Relaxed structures: Fm-3m LiCl(100) on R-3m MgCN2(01-12)

4 cells of LiCl(100) on 3 of MgCN2(01-12), with [001] along [01-1-1]; the film is strained by −0.4% and −4.3% in the plane and +1.9% along its normal. The learned potential PET-MAD placed the film on the substrate, for up to three pairs of terminations. DFT then relaxed up to 6 Å on each side of the interface, with the rest of the substrate held and the rest of the film rigid, and the same atoms of each slab alone.

The interface (21 C, 32 Cl, 32 Li, 21 Mg and 42 N atoms), relaxed in r2SCAN+rVV10:
148
Lattice="0 5.0642 0 -9.7286 0 0 0 0 51.2" pbc="T T F"
N -8.109 2.479 6.894
N -4.866 2.479 6.894
N -1.623 2.479 6.894
C -8.107 1.314 7.22
C -4.864 1.314 7.22
C -1.621 1.314 7.22
Mg -6.487 3.781 7.333
Mg -3.244 3.781 7.333
Mg -0.001 3.781 7.333
N -8.108 0.133 7.587
N -4.865 0.133 7.587
N -1.622 0.133 7.587
N -6.487 3.556 9.466
N -3.244 3.556 9.466
N -0.001 3.556 9.466
Mg -8.108 4.945 9.828
Mg -4.866 4.945 9.828
Mg -1.623 4.945 9.828
C -6.487 2.411 9.879
C -3.244 2.411 9.879
C -0.001 2.411 9.879
N -6.486 1.263 10.291
N -3.244 1.263 10.291
N -0.001 1.263 10.291
N -8.107 4.582 12.011
N -4.864 4.582 12.011
N -1.621 4.582 12.011
Mg -6.486 0.911 12.464
Mg -3.243 0.911 12.464
Mg 0 0.911 12.464
C -8.107 3.443 12.464
C -4.864 3.443 12.464
C -1.621 3.443 12.464
N -8.107 2.304 12.917
N -4.864 2.304 12.917
N -1.621 2.304 12.917
N -6.486 0.556 14.62
N -3.243 0.556 14.62
N 0 0.556 14.62
Mg -8.107 1.949 15.073
Mg -4.864 1.949 15.073
Mg -1.621 1.949 15.073
C -6.486 4.481 15.073
C -3.243 4.481 15.073
C 0 4.481 15.073
N -6.486 3.343 15.526
N -3.243 3.343 15.526
N 0 3.343 15.526
N -8.107 1.594 17.229
N -4.864 1.594 17.229
N -1.621 1.594 17.229
C -8.107 0.456 17.683
C -4.864 0.456 17.683
C -1.621 0.456 17.683
Mg -6.486 2.988 17.683
Mg -3.243 2.988 17.683
Mg 0 2.988 17.683
N -8.107 4.381 18.136
N -4.864 4.381 18.136
N -1.621 4.381 18.136
N -6.485 2.625 19.872
N -3.242 2.647 19.853
N 0 2.647 19.853
C -6.484 1.475 20.29
C -3.232 1.501 20.273
C -0.009 1.501 20.273
Mg -8.101 4.021 20.314
Mg -4.869 4.021 20.314
Mg -1.62 4.023 20.288
N -6.484 0.327 20.706
N -3.22 0.355 20.695
N -0.021 0.354 20.695
N -8.148 3.746 22.546
N -4.819 3.746 22.544
N -1.62 3.738 22.53
Mg -9.719 0.113 22.803
Mg -3.248 0.115 22.803
Mg -6.483 0.03 22.887
C -8.112 2.558 22.887
C -4.854 2.558 22.888
C -1.619 2.592 22.971
N -8.078 1.392 23.209
N -4.889 1.393 23.213
N -1.618 1.447 23.413
Li -1.606 1.637 25.567
Cl -6.469 4.255 25.613
Cl -1.603 4.201 25.943
Li -6.468 1.7 25.994
Cl -8.923 1.684 26.246
Cl -4.013 1.683 26.245
Li -8.886 4.19 26.35
Li -4.05 4.189 26.352
Li -8.935 1.681 28.687
Cl -6.468 1.69 28.719
Li -4 1.681 28.688
Li -1.603 4.213 28.704
Cl -1.603 1.681 28.826
Cl -8.873 4.215 28.756
Cl -4.063 4.215 28.756
Li -6.468 4.225 28.919
Cl -8.9 1.684 31.356
Li -6.468 1.684 31.356
Cl -4.035 1.684 31.356
Li -1.603 1.684 31.356
Li -8.9 4.216 31.356
Cl -6.468 4.216 31.356
Li -4.035 4.216 31.356
Cl -1.603 4.216 31.356
Li -8.9 1.684 33.946
Cl -6.468 1.684 33.946
Li -4.035 1.684 33.946
Cl -1.603 1.684 33.946
Cl -8.9 4.216 33.946
Li -6.468 4.216 33.946
Cl -4.035 4.216 33.946
Li -1.603 4.216 33.946
Cl -8.9 1.684 36.536
Li -6.468 1.684 36.536
Cl -4.035 1.684 36.536
Li -1.603 1.684 36.536
Li -8.9 4.216 36.536
Cl -6.468 4.216 36.536
Li -4.035 4.216 36.536
Cl -1.603 4.216 36.536
Li -8.9 1.684 39.126
Cl -6.468 1.684 39.126
Li -4.035 1.684 39.126
Cl -1.603 1.684 39.126
Cl -8.9 4.216 39.126
Li -6.468 4.216 39.126
Cl -4.035 4.216 39.126
Li -1.603 4.216 39.126
Cl -8.899 1.681 41.685
Cl -4.035 1.681 41.685
Cl -6.467 4.214 41.685
Cl -1.603 4.214 41.685
Li -6.464 1.689 41.753
Li -1.6 1.689 41.753
Li -8.896 4.221 41.753
Li -4.032 4.221 41.753
Li -8.899 1.687 44.135
Li -4.035 1.687 44.135
Li -6.467 4.219 44.135
Li -1.603 4.219 44.135
Cl -6.467 1.682 44.324
Cl -1.602 1.682 44.324
Cl -8.899 4.214 44.324
Cl -4.035 4.214 44.324

The strained slab of Fm-3m LiCl(100) alone (32 Cl and 32 Li atoms), relaxed in r2SCAN+rVV10:
64
Lattice="0 5.0642 0 -9.7286 0 0 0 0 32" pbc="T T F"
Cl -8.902 1.677 6.913
Cl -4.03 1.683 6.914
Cl -6.464 4.216 6.911
Cl -1.599 4.212 6.918
Li -6.471 1.695 7.11
Li -1.601 1.689 7.115
Li -8.901 4.212 7.121
Li -4.03 4.218 7.106
Li -8.904 1.677 9.468
Li -4.038 1.687 9.469
Li -6.463 4.214 9.463
Li -1.601 4.224 9.479
Cl -6.467 1.678 9.553
Cl -1.6 1.682 9.559
Cl -8.897 4.212 9.558
Cl -4.033 4.216 9.558
Cl -8.898 1.682 12.121
Li -6.466 1.682 12.121
Cl -4.034 1.682 12.121
Li -1.602 1.682 12.121
Li -8.898 4.214 12.121
Cl -6.466 4.214 12.121
Li -4.034 4.214 12.121
Cl -1.602 4.214 12.121
Li -8.898 1.682 14.711
Cl -6.466 1.682 14.711
Li -4.034 1.682 14.711
Cl -1.602 1.682 14.711
Cl -8.898 4.214 14.711
Li -6.466 4.214 14.711
Cl -4.034 4.214 14.711
Li -1.602 4.214 14.711
Cl -8.898 1.682 17.301
Li -6.466 1.682 17.301
Cl -4.034 1.682 17.301
Li -1.602 1.682 17.301
Li -8.898 4.214 17.301
Cl -6.466 4.214 17.301
Li -4.034 4.214 17.301
Cl -1.602 4.214 17.301
Li -8.898 1.682 19.89
Cl -6.466 1.682 19.89
Li -4.034 1.682 19.89
Cl -1.602 1.682 19.89
Cl -8.898 4.214 19.89
Li -6.466 4.214 19.89
Cl -4.034 4.214 19.89
Li -1.602 4.214 19.89
Cl -8.898 1.68 22.45
Li -6.462 1.687 22.518
Cl -4.033 1.68 22.45
Li -1.598 1.687 22.518
Li -8.895 4.219 22.518
Cl -6.465 4.212 22.45
Li -4.03 4.219 22.518
Cl -1.601 4.212 22.45
Li -8.898 1.685 24.9
Li -4.033 1.685 24.9
Li -6.465 4.217 24.9
Li -1.601 4.217 24.9
Cl -6.465 1.68 25.089
Cl -1.601 1.68 25.089
Cl -8.897 4.212 25.089
Cl -4.033 4.212 25.089
